Relaxed structures: PbHf0.75Ti0.25O3/KNbO3 on PbHf0.75Ti0.25O3(001)

Each layer is strained to the substrate's lattice, and an alloy is one ordered cell. In a superlattice, the layers' middles were held while the interfaces relaxed.

A superlattice of the two layers (Hf10K11Nb11O72Pb13Ti3), relaxed in r2SCAN:
120
Lattice="5.751 0 0 0 5.751 0 0.0174 -0.0784 48.3282" pbc="T T T"
Nb 5.733 0.056 0.039
K 2.871 0.068 1.991
O 2.843 2.827 2.037
K 5.742 2.943 2
O 0.033 5.733 1.98
Nb 0.001 0.18 4.002
O 1.408 1.405 3.997
O 4.342 1.403 3.976
Nb 2.87 3.065 3.964
O 1.453 4.293 3.992
O 4.291 4.292 3.969
K 2.876 0.047 5.984
O 2.879 2.849 5.97
K 5.748 2.923 5.984
O 5.745 5.727 5.962
Nb 5.751 0 7.941
O 1.438 1.438 7.941
O 4.313 1.438 7.942
Nb 2.876 2.876 7.941
O 1.438 4.313 7.941
O 4.313 4.313 7.942
K 2.875 0 9.927
O 5.751 0 9.927
O 2.875 2.875 9.927
K 5.751 2.876 9.927
Nb 5.751 0 11.912
O 1.438 1.438 11.912
O 4.313 1.438 11.912
Nb 2.876 2.876 11.912
O 1.438 4.313 11.912
O 4.313 4.313 11.912
K 2.876 0 13.897
O 5.751 0 13.897
O 2.876 2.876 13.897
K 5.751 2.875 13.897
Nb 0.177 -0.001 15.869
O 1.404 1.412 15.87
O 4.283 1.458 15.876
Nb 3.053 2.874 15.879
O 1.405 4.336 15.872
O 4.283 4.288 15.879
K 2.968 -0.002 17.835
O 5.708 0 17.85
K 0.09 2.872 17.84
O 2.81 2.868 17.84
Nb 0.186 -0.004 19.81
O 1.417 1.407 19.845
O 4.282 1.453 19.801
Nb 3.052 2.874 19.826
O 1.409 4.327 19.828
O 4.275 4.296 19.794
O 5.584 -0.025 21.754
K 0.063 2.891 21.814
O 2.89 2.876 21.773
Pb 3.082 -0.004 21.938
O 4.07 1.194 23.81
O 1.703 4.572 23.765
Hf 0.063 -0.01 23.856
O 1.191 1.701 23.899
Hf 2.895 2.844 23.883
O 4.468 4.171 24.025
O 0.042 0.15 25.91
Pb 3.037 5.458 25.931
Pb 0.217 2.672 25.96
O 2.68 2.977 25.976
O 4.228 4.34 27.821
O 4.26 1.517 27.852
Ti 2.949 2.785 27.973
Hf 0.027 5.685 27.951
O 1.407 1.572 28.065
O 1.498 4.345 28.084
Pb 0.089 2.709 29.918
O 3.065 2.967 29.926
Pb 2.899 5.519 29.88
O 5.505 0.101 29.978
O 1.18 1.674 31.818
O 1.71 4.545 31.816
Hf 5.758 -0.03 32.027
Hf 2.882 2.845 32.027
O 4.055 1.146 32.238
O 4.585 4.016 32.236
O 0.317 -0.024 34.069
Pb 5.754 2.823 34.125
O 2.601 2.856 34.126
Pb 2.884 5.691 34.124
O 4.254 1.408 35.894
O 4.311 4.205 35.896
Hf 5.76 -0.042 36.102
Ti 2.885 2.833 36.102
O 1.459 1.462 36.309
O 1.516 4.259 36.311
O 5.453 -0.061 38.135
Pb 2.885 -0.024 38.08
Pb 0.016 2.844 38.08
O 3.169 2.811 38.079
O 1.679 4.475 39.938
O 1.227 1.601 40.003
Hf 2.891 2.85 40.148
Hf 5.762 -0.039 40.169
O 4.058 1.107 40.34
O 4.616 3.954 40.316
O 0.187 5.507 42.231
Pb 2.905 0.232 42.313
O 2.743 2.709 42.276
Pb 5.698 3.016 42.273
O 4.24 1.282 44.133
Ti 2.855 2.912 44.247
O 4.365 4.082 44.176
Hf 0.024 -0.002 44.267
O 1.534 1.331 44.367
O 1.494 4.146 44.38
Pb 2.869 0.243 46.211
O 3.059 2.665 46.216
Pb 5.656 3.07 46.304
O 5.66 5.543 46.312
O 1.45 1.272 48.171
O 1.393 4.222 48.209
O 4.356 1.289 48.295
Hf 2.873 2.869 48.31
O 4.397 4.21 48.29
